Relaxed structures: Cmcm La3TaO7(100) on R-3m NaInSe2(01-12)

1 cell of La3TaO7(100) on 2 of NaInSe2(01-12), with [010] along [01-1-1]; the film is strained by +2.7% and −3.4% in the plane and +0.2% along its normal. The learned potential PET-MAD placed the film on the substrate, for up to three pairs of terminations. DFT then relaxed up to 6 Å on each side of the interface, with the rest of the substrate held and the rest of the film rigid, and the same atoms of each slab alone.

The interface (14 In, 24 La, 14 Na, 56 O, 28 Se and 8 Ta atoms), relaxed in r2SCAN+rVV10:
144
Lattice="0 7.27 0 -7.959 0 0 0 0 60.48" pbc="T T F"
Se -7.933 5.424 6.906
Se -3.954 5.424 6.906
Na -7.951 0.602 8.513
Na -3.971 0.602 8.513
In -5.948 4.713 8.469
In -1.968 4.713 8.469
Se -3.985 3.268 9.949
Se -0.005 3.268 9.949
Se -5.964 6.663 10.313
Se -1.984 6.663 10.313
Na -5.968 1.908 11.752
Na -1.988 1.908 11.752
In -7.957 5.431 11.779
In -3.978 5.431 11.779
Se -5.969 4.356 13.348
Se -1.99 4.356 13.348
Se -3.98 0.382 13.46
Se 0 0.382 13.46
Na -3.98 2.913 15.039
Na 0 2.913 15.039
In -5.969 6.548 15.039
In -1.99 6.548 15.039
Se -3.98 5.445 16.617
Se 0 5.445 16.617
Se -5.969 1.471 16.73
Se -1.99 1.471 16.73
In -3.98 0.367 18.309
In 0 0.367 18.309
Na -5.969 4.003 18.309
Na -1.99 4.003 18.309
Se -5.969 6.534 19.887
Se -1.99 6.534 19.887
Se -3.98 2.56 20
Se 0 2.56 20
In -5.969 1.457 21.578
In -1.99 1.457 21.578
Na -3.98 5.092 21.578
Na 0 5.092 21.578
Se -3.98 0.353 23.157
Se 0 0.353 23.157
Se -5.969 3.65 23.27
Se -1.99 3.65 23.27
In -3.977 2.544 24.835
In -0.01 2.541 24.835
Na -5.971 6.107 24.846
Na -1.994 6.123 24.861
Se -5.975 1.327 26.343
Se -1.999 1.355 26.371
Se -7.958 4.784 26.68
Se -3.988 4.785 26.673
In -5.99 3.346 28.056
In -2.009 3.383 28.109
Na -7.944 0.076 28.335
Na -4.046 0.082 28.344
Se -0.018 2.65 29.69
Se -4.013 2.673 29.694
La -2.071 1.648 32.349
La -6.049 3.827 32.331
O -6.074 5.886 32.788
O -2.098 6.85 32.82
O -4.221 1.431 33.241
O -0.242 4.023 33.241
O -7.914 1.371 33.294
O -3.933 4.082 33.294
La -0.129 6.328 34.266
La -4.098 6.396 34.266
O -2.09 2.337 34.729
Ta -4.079 2.734 34.738
Ta -0.093 2.722 34.738
O -6.069 3.12 34.727
O -6.087 6.201 35.802
O -2.105 6.52 35.81
O -4.345 1.301 36.018
O -0.367 4.155 36.015
O -7.801 1.358 36.081
O -3.825 4.1 36.077
La -2.1 1.197 37.099
La -6.083 4.254 37.097
La -6.074 0.5 37.618
La -2.098 4.947 37.612
O -3.819 0.463 38.728
O -0.365 0.468 38.73
O -6.077 2.53 38.699
O -2.102 2.92 38.702
O -7.807 4.985 38.726
O -4.359 4.993 38.724
La -4.092 2.729 40.13
La -0.111 2.724 40.13
O -2.099 5.908 40.127
Ta -4.082 6.36 40.128
Ta -0.104 6.357 40.128
O -6.077 6.802 40.13
O -3.821 0.462 41.53
O -0.369 0.465 41.53
O -7.808 4.981 41.527
O -4.354 4.989 41.53
O -6.077 2.53 41.558
O -2.104 2.923 41.558
La -6.074 0.5 42.64
La -2.098 4.948 42.645
La -2.098 1.312 43.21
La -6.074 4.135 43.216
O -7.807 1.35 44.324
O -4.359 1.358 44.321
O -3.819 4.098 44.325
O -0.365 4.103 44.328
O -6.077 6.165 44.297
O -2.102 6.555 44.3
O -2.099 2.273 45.724
Ta -4.082 2.725 45.726
Ta -0.104 2.722 45.725
O -6.077 3.167 45.727
La -4.092 6.364 45.727
La -0.111 6.359 45.727
O -7.808 1.346 47.124
O -4.354 1.354 47.128
O -3.821 4.097 47.128
O -0.369 4.1 47.127
O -6.077 6.165 47.156
O -2.104 6.558 47.156
La -2.098 1.313 48.243
La -6.074 4.135 48.238
La -6.077 0.593 48.77
La -2.095 4.854 48.765
O -3.826 0.494 49.84
O -0.369 0.487 49.843
O -7.8 4.973 49.829
O -4.353 4.979 49.833
O -6.081 2.563 49.977
O -2.099 2.89 49.982
O -2.095 5.959 51.179
Ta -4.077 6.367 51.164
Ta -0.099 6.357 51.165
O -6.074 6.762 51.191
La -4.098 2.731 51.517
La -0.113 2.716 51.515
O -3.959 0.43 52.625
O -0.23 0.415 52.634
O -7.939 5.012 52.617
O -4.212 5.026 52.625
O -6.078 2.284 52.897
O -2.101 3.156 52.901
La -6.072 0.299 53.521
La -2.093 5.141 53.51

The strained slab of Cmcm La3TaO7(100) alone (24 La, 56 O and 8 Ta atoms), relaxed in r2SCAN+rVV10:
88
Lattice="0 7.27 0 -7.959 0 0 0 0 34.56" pbc="T T F"
La -2.106 1.459 6.684
La -6.085 3.924 6.681
O -6.09 5.913 7.287
O -2.112 6.739 7.285
O -7.953 1.346 7.577
O -4.224 1.359 7.568
O -3.974 4.038 7.576
O -0.243 4.025 7.566
La -4.104 6.332 8.706
La -0.123 6.321 8.705
O -2.109 2.299 9.017
Ta -4.096 2.695 9.034
Ta -0.117 2.691 9.033
O -6.088 3.087 9.014
O -6.092 6.16 10.222
O -2.111 6.499 10.221
O -0.383 4.094 10.349
O -7.816 1.302 10.361
O -4.361 1.296 10.353
O -3.838 4.089 10.357
La -2.108 1.194 11.443
La -6.091 4.192 11.438
La -6.087 0.469 11.97
La -2.111 4.916 11.964
O -3.832 0.432 13.079
O -0.378 0.437 13.082
O -6.09 2.499 13.051
O -2.115 2.889 13.054
O -7.82 4.954 13.078
O -4.372 4.962 13.075
La -4.105 2.698 14.481
La -0.124 2.693 14.481
O -2.112 5.878 14.478
Ta -4.095 6.329 14.48
Ta -0.117 6.326 14.479
O -6.09 6.771 14.482
O -3.834 0.431 15.882
O -0.382 0.434 15.882
O -6.09 2.499 15.91
O -2.117 2.892 15.91
O -7.821 4.95 15.879
O -4.367 4.958 15.882
La -6.087 0.469 16.992
La -2.111 4.917 16.997
La -2.111 1.281 17.561
La -6.087 4.104 17.567
O -6.09 6.134 18.649
O -7.82 1.319 18.676
O -4.372 1.327 18.673
O -3.832 4.067 18.677
O -0.378 4.072 18.68
O -2.115 6.524 18.651
O -2.112 2.242 20.076
Ta -4.095 2.694 20.077
Ta -0.117 2.691 20.077
O -6.09 3.136 20.079
La -4.105 6.333 20.079
La -0.124 6.328 20.079
O -7.821 1.315 21.476
O -4.367 1.323 21.48
O -3.834 4.066 21.48
O -0.382 4.069 21.479
O -6.09 6.134 21.508
O -2.117 6.527 21.508
La -2.111 1.282 22.595
La -6.087 4.104 22.59
La -6.089 0.562 23.122
La -2.108 4.823 23.117
O -3.839 0.463 24.192
O -0.382 0.456 24.195
O -7.812 4.942 24.181
O -4.365 4.948 24.185
O -6.094 2.532 24.329
O -2.112 2.859 24.333
O -2.108 5.928 25.531
Ta -4.09 6.336 25.516
Ta -0.112 6.326 25.516
O -6.087 6.731 25.543
La -4.111 2.7 25.869
La -0.126 2.685 25.867
O -3.971 0.399 26.976
O -0.243 0.384 26.986
O -7.952 4.981 26.969
O -4.224 4.995 26.977
O -6.091 2.253 27.249
O -2.114 3.125 27.253
La -6.085 0.268 27.873
La -2.106 5.11 27.862
